Relaxed structures: P63/mmc MoTe2(0001) on Pnnm CaCl2(010)

12 cells of MoTe2(0001) on 5 of CaCl2(010), with [1-100] along [100]; the film is strained by +1.0% and −2.6% in the plane and +0.9% along its normal. The learned potential PET-MAD placed the film on the substrate, for up to three pairs of terminations. DFT then relaxed up to 6 Å on each side of the interface, with the rest of the substrate held and the rest of the film rigid, and the same atoms of each slab alone.

The interface (30 Ca, 60 Cl, 48 Mo and 96 Te atoms), relaxed in r2SCAN+rVV10:
234
Lattice="0 6.2035 0 -20.7121 0 0 0 0 60.48" pbc="T T F"
Cl -20.707 4.192 6.987
Cl -16.565 4.192 6.987
Cl -12.422 4.192 6.987
Cl -8.28 4.192 6.987
Cl -4.138 4.192 6.987
Ca -18.638 3.147 8.273
Ca -14.496 3.147 8.273
Ca -10.353 3.147 8.273
Ca -6.211 3.147 8.273
Ca -2.068 3.147 8.273
Cl -20.708 1.544 9.229
Cl -16.566 1.544 9.229
Cl -12.423 1.544 9.229
Cl -8.281 1.544 9.229
Cl -4.138 1.544 9.229
Cl -18.639 4.706 10.476
Cl -14.497 4.706 10.476
Cl -10.355 4.706 10.476
Cl -6.212 4.706 10.476
Cl -2.07 4.706 10.476
Ca -16.569 0 11.467
Ca -12.427 0 11.467
Ca -8.285 0 11.467
Ca -4.142 0 11.467
Ca 0 0 11.467
Cl -18.641 1.423 12.54
Cl -14.498 1.423 12.54
Cl -10.356 1.423 12.54
Cl -6.214 1.423 12.54
Cl -2.071 1.423 12.54
Cl -16.57 4.525 13.614
Cl -12.427 4.525 13.614
Cl -8.285 4.525 13.614
Cl -4.142 4.525 13.614
Cl 0 4.525 13.614
Ca -18.641 3.102 14.695
Ca -14.498 3.102 14.695
Ca -10.356 3.102 14.695
Ca -6.214 3.102 14.695
Ca -2.071 3.102 14.695
Cl -16.57 1.679 15.776
Cl -12.427 1.679 15.776
Cl -8.285 1.679 15.776
Cl -4.142 1.679 15.776
Cl 0 1.679 15.776
Cl -18.641 4.78 16.85
Cl -14.498 4.78 16.85
Cl -10.356 4.78 16.85
Cl -6.214 4.78 16.85
Cl -2.071 4.78 16.85
Ca -16.57 0 17.931
Ca -12.427 0 17.931
Ca -8.285 0 17.931
Ca -4.142 0 17.931
Ca 0 0 17.931
Cl -18.641 1.423 19.011
Cl -14.498 1.423 19.011
Cl -10.356 1.423 19.011
Cl -6.214 1.423 19.011
Cl -2.071 1.423 19.011
Cl -16.57 4.525 20.086
Cl -12.427 4.525 20.086
Cl -8.285 4.525 20.086
Cl -4.142 4.525 20.086
Cl 0 4.525 20.086
Ca -18.64 3.099 21.165
Ca -14.497 3.09 21.165
Ca -10.355 3.078 21.16
Ca -6.214 3.081 21.161
Ca -2.072 3.095 21.166
Cl -8.284 1.547 22.079
Cl -16.572 1.561 22.069
Cl -12.429 1.55 22.076
Cl -4.138 1.555 22.073
Cl 0.002 1.564 22.066
Cl -10.363 4.545 23.439
Cl -18.643 4.615 23.438
Cl -14.52 4.58 23.443
Cl -6.193 4.559 23.435
Cl -2.052 4.599 23.441
Ca -16.573 0.049 24.286
Ca -12.431 0 24.277
Ca -4.134 0.021 24.282
Ca -20.707 0.059 24.285
Ca -8.281 6.182 24.274
Cl -14.488 1.323 25.293
Cl -10.349 1.258 25.296
Cl -6.22 1.281 25.294
Cl -2.073 1.349 25.295
Cl -18.639 1.373 25.301
Te -20.51 2.634 28.505
Te -17.046 2.639 28.509
Te -13.591 2.662 28.519
Te -10.147 2.68 28.526
Te -6.705 2.676 28.525
Te -3.257 2.652 28.515
Te -18.782 5.709 28.517
Te -15.337 5.723 28.51
Te -11.883 5.745 28.5
Te -4.962 5.738 28.506
Te -1.513 5.716 28.514
Te -8.422 5.753 28.496
Mo -20.505 0.58 30.306
Mo -17.056 0.582 30.305
Mo -13.605 0.596 30.299
Mo -10.151 0.608 30.294
Mo -6.696 0.605 30.296
Mo -3.243 0.591 30.302
Mo -18.78 3.667 30.317
Mo -15.329 3.684 30.322
Mo -11.877 3.708 30.327
Mo -8.424 3.716 30.328
Mo -4.971 3.699 30.326
Mo -1.519 3.675 30.319
Te -20.506 2.622 32.121
Te -17.054 2.625 32.121
Te -13.601 2.639 32.121
Te -10.149 2.649 32.121
Te -6.699 2.647 32.121
Te -3.246 2.633 32.122
Te -18.78 5.729 32.11
Te -15.328 5.744 32.111
Te -1.52 5.736 32.111
Te -11.875 5.766 32.11
Te -8.424 5.773 32.11
Te -4.972 5.758 32.111
Te -20.508 0.593 35.625
Te -17.056 0.593 35.625
Te -13.604 0.593 35.625
Te -10.152 0.593 35.625
Te -6.7 0.593 35.625
Te -3.248 0.593 35.625
Te -18.782 3.695 35.625
Te -15.33 3.695 35.625
Te -11.878 3.695 35.625
Te -8.426 3.695 35.625
Te -4.974 3.695 35.625
Te -1.522 3.695 35.625
Mo -20.508 2.646 37.432
Mo -17.056 2.646 37.432
Mo -13.604 2.646 37.432
Mo -10.152 2.646 37.432
Mo -6.7 2.646 37.432
Mo -3.248 2.646 37.432
Mo -18.782 5.747 37.432
Mo -15.33 5.747 37.432
Mo -11.878 5.747 37.432
Mo -8.426 5.747 37.432
Mo -4.974 5.747 37.432
Mo -1.522 5.747 37.432
Te -20.508 0.594 39.239
Te -17.056 0.594 39.239
Te -13.604 0.594 39.239
Te -10.152 0.594 39.239
Te -6.7 0.594 39.239
Te -3.248 0.594 39.239
Te -18.782 3.695 39.239
Te -15.33 3.695 39.239
Te -11.878 3.695 39.239
Te -8.426 3.695 39.239
Te -4.974 3.695 39.239
Te -1.522 3.695 39.239
Te -20.513 2.644 42.811
Te -17.061 2.644 42.811
Te -13.609 2.644 42.811
Te -10.157 2.644 42.811
Te -6.705 2.644 42.811
Te -3.253 2.644 42.811
Te -18.787 5.746 42.811
Te -15.335 5.746 42.811
Te -11.883 5.746 42.811
Te -8.431 5.746 42.811
Te -4.979 5.746 42.811
Te -1.527 5.746 42.811
Mo -20.513 0.592 44.618
Mo -17.061 0.592 44.618
Mo -13.609 0.592 44.618
Mo -10.157 0.592 44.618
Mo -6.705 0.592 44.618
Mo -3.253 0.592 44.618
Mo -18.787 3.693 44.618
Mo -15.335 3.693 44.618
Mo -11.883 3.693 44.618
Mo -8.431 3.693 44.618
Mo -4.979 3.693 44.618
Mo -1.527 3.693 44.618
Te -20.513 2.644 46.426
Te -17.061 2.644 46.426
Te -13.609 2.644 46.426
Te -10.157 2.644 46.426
Te -6.705 2.644 46.426
Te -3.253 2.644 46.426
Te -18.787 5.746 46.426
Te -15.335 5.746 46.426
Te -11.883 5.746 46.426
Te -8.431 5.746 46.426
Te -4.979 5.746 46.426
Te -1.527 5.746 46.426
Te -20.517 0.629 49.915
Te -17.065 0.629 49.915
Te -13.613 0.629 49.915
Te -10.161 0.629 49.915
Te -6.709 0.629 49.915
Te -3.257 0.629 49.915
Te -18.791 3.731 49.915
Te -15.339 3.731 49.915
Te -11.887 3.731 49.915
Te -8.435 3.731 49.915
Te -4.983 3.731 49.915
Te -1.531 3.731 49.915
Mo -20.518 2.68 51.72
Mo -17.066 2.68 51.72
Mo -13.614 2.68 51.72
Mo -10.162 2.68 51.72
Mo -6.71 2.68 51.72
Mo -3.258 2.68 51.72
Mo -18.792 5.782 51.72
Mo -15.34 5.782 51.72
Mo -11.888 5.782 51.72
Mo -8.436 5.782 51.72
Mo -4.984 5.782 51.72
Mo -1.532 5.782 51.72
Te -20.515 0.628 53.519
Te -17.064 0.628 53.519
Te -13.612 0.628 53.519
Te -10.159 0.628 53.519
Te -6.708 0.628 53.519
Te -3.255 0.628 53.519
Te -18.79 3.73 53.519
Te -15.338 3.73 53.519
Te -11.886 3.73 53.519
Te -8.434 3.73 53.519
Te -4.981 3.73 53.519
Te -1.529 3.73 53.519

The strained slab of P63/mmc MoTe2(0001) alone (48 Mo and 96 Te atoms), relaxed in r2SCAN+rVV10:
144
Lattice="0 6.2035 0 -20.7121 0 0 0 0 38.4" pbc="T T F"
Te -20.503 2.636 6.706
Te -17.05 2.636 6.706
Te -13.598 2.636 6.706
Te -10.146 2.636 6.706
Te -6.695 2.636 6.706
Te -3.243 2.636 6.706
Te -18.777 5.738 6.706
Te -15.325 5.738 6.706
Te -11.873 5.738 6.706
Te -8.421 5.738 6.706
Te -4.968 5.738 6.706
Te -1.517 5.738 6.706
Mo -20.505 0.585 8.506
Mo -17.053 0.585 8.506
Mo -13.601 0.585 8.506
Mo -10.149 0.585 8.506
Mo -6.697 0.585 8.506
Mo -3.245 0.585 8.506
Mo -18.779 3.686 8.506
Mo -15.327 3.686 8.506
Mo -11.875 3.686 8.506
Mo -8.423 3.686 8.506
Mo -4.971 3.686 8.506
Mo -1.519 3.686 8.506
Te -20.504 2.636 10.31
Te -17.052 2.636 10.31
Te -13.6 2.636 10.31
Te -10.148 2.636 10.31
Te -6.696 2.636 10.31
Te -3.244 2.636 10.31
Te -18.778 5.737 10.31
Te -15.326 5.737 10.31
Te -11.874 5.737 10.31
Te -8.422 5.737 10.31
Te -4.97 5.737 10.31
Te -1.518 5.737 10.31
Te -20.498 0.625 13.8
Te -17.046 0.625 13.8
Te -13.594 0.625 13.8
Te -10.142 0.625 13.8
Te -6.69 0.625 13.8
Te -3.238 0.625 13.8
Te -18.772 3.726 13.8
Te -15.32 3.726 13.8
Te -11.868 3.726 13.8
Te -8.416 3.726 13.8
Te -4.964 3.726 13.8
Te -1.512 3.726 13.8
Mo -20.498 2.677 15.607
Mo -17.046 2.677 15.607
Mo -13.594 2.677 15.607
Mo -10.142 2.677 15.607
Mo -6.69 2.677 15.607
Mo -3.238 2.677 15.607
Mo -18.772 5.779 15.607
Mo -15.32 5.779 15.607
Mo -11.868 5.779 15.607
Mo -8.416 5.779 15.607
Mo -4.964 5.779 15.607
Mo -1.512 5.779 15.607
Te -20.498 0.625 17.414
Te -17.046 0.625 17.414
Te -13.594 0.625 17.414
Te -10.142 0.625 17.414
Te -6.69 0.625 17.414
Te -3.238 0.625 17.414
Te -18.772 3.727 17.414
Te -15.32 3.727 17.414
Te -11.868 3.727 17.414
Te -8.416 3.727 17.414
Te -4.964 3.727 17.414
Te -1.512 3.727 17.414
Te -20.503 2.676 20.986
Te -17.051 2.676 20.986
Te -13.599 2.676 20.986
Te -10.147 2.676 20.986
Te -6.695 2.676 20.986
Te -3.243 2.676 20.986
Te -18.777 5.777 20.986
Te -15.325 5.777 20.986
Te -11.873 5.777 20.986
Te -8.421 5.777 20.986
Te -4.969 5.777 20.986
Te -1.517 5.777 20.986
Mo -20.503 0.623 22.793
Mo -17.051 0.623 22.793
Mo -13.599 0.623 22.793
Mo -10.147 0.623 22.793
Mo -6.695 0.623 22.793
Mo -3.243 0.623 22.793
Mo -18.777 3.725 22.793
Mo -15.325 3.725 22.793
Mo -11.873 3.725 22.793
Mo -8.421 3.725 22.793
Mo -4.969 3.725 22.793
Mo -1.517 3.725 22.793
Te -20.503 2.676 24.601
Te -17.051 2.676 24.601
Te -13.599 2.676 24.601
Te -10.147 2.676 24.601
Te -6.695 2.676 24.601
Te -3.243 2.676 24.601
Te -18.777 5.777 24.601
Te -15.325 5.777 24.601
Te -11.873 5.777 24.601
Te -8.421 5.777 24.601
Te -4.969 5.777 24.601
Te -1.517 5.777 24.601
Te -20.507 0.66 28.09
Te -17.055 0.66 28.09
Te -13.603 0.66 28.09
Te -10.151 0.66 28.09
Te -6.699 0.66 28.09
Te -3.247 0.66 28.09
Te -18.781 3.762 28.09
Te -15.329 3.762 28.09
Te -11.877 3.762 28.09
Te -8.425 3.762 28.09
Te -4.973 3.762 28.09
Te -1.521 3.762 28.09
Mo -20.508 2.712 29.895
Mo -17.056 2.712 29.895
Mo -13.604 2.712 29.895
Mo -10.152 2.712 29.895
Mo -6.7 2.712 29.895
Mo -3.248 2.712 29.895
Mo -18.782 5.813 29.895
Mo -15.33 5.813 29.895
Mo -11.878 5.813 29.895
Mo -8.426 5.813 29.895
Mo -4.974 5.813 29.895
Mo -1.522 5.813 29.895
Te -20.506 0.66 31.694
Te -17.054 0.66 31.694
Te -13.602 0.66 31.694
Te -10.15 0.66 31.694
Te -6.698 0.66 31.694
Te -3.245 0.66 31.694
Te -18.78 3.761 31.694
Te -15.328 3.761 31.694
Te -11.876 3.761 31.694
Te -8.424 3.761 31.694
Te -4.972 3.761 31.694
Te -1.52 3.761 31.694
